Relaxed structures from a DFT study of the 180° domain wall on (11-20) in wurtzite ZnO

They can include metastable forms and reference structures, such as a clean host or a free molecule. Learned potentials proposed many of the starting structures, and made any amorphous part.

The unit cell (ZnO), relaxed in r2SCAN+rVV10:
{"group": "P6_3mc", "cell": {"a": 3.258, "c": 5.139}, "sites": [["O", "2b", "1/3", "2/3", 0.4426], ["Zn", "2b", "1/3", "2/3", 0.0574]]}

The unit cell (ZnO), relaxed in LDA:
{"group": "P6_3mc", "cell": {"a": 3.219, "c": 5.098}, "sites": [["O", "2b", "1/3", "2/3", 0.4419], ["Zn", "2b", "1/3", "2/3", 0.0581]]}

The unit cell (ZnO), relaxed in HSE06:
{"group": "P6_3mc", "cell": {"a": 3.282, "c": 5.169}, "sites": [["O", "2b", "1/3", "2/3", 0.4427], ["Zn", "2b", "1/3", "2/3", 0.0573]]}

The unit cell (ZnO), relaxed in r2SCAN:
{"group": "P6_3mc", "cell": {"a": 3.268, "c": 5.156}, "sites": [["O", "2b", "1/3", "2/3", 0.4425], ["Zn", "2b", "1/3", "2/3", 0.0575]]}

The unit cell (ZnO), relaxed in PBEsol:
{"group": "P6_3mc", "cell": {"a": 3.262, "c": 5.159}, "sites": [["O", "2b", "1/3", "2/3", 0.4421], ["Zn", "2b", "1/3", "2/3", 0.0579]]}
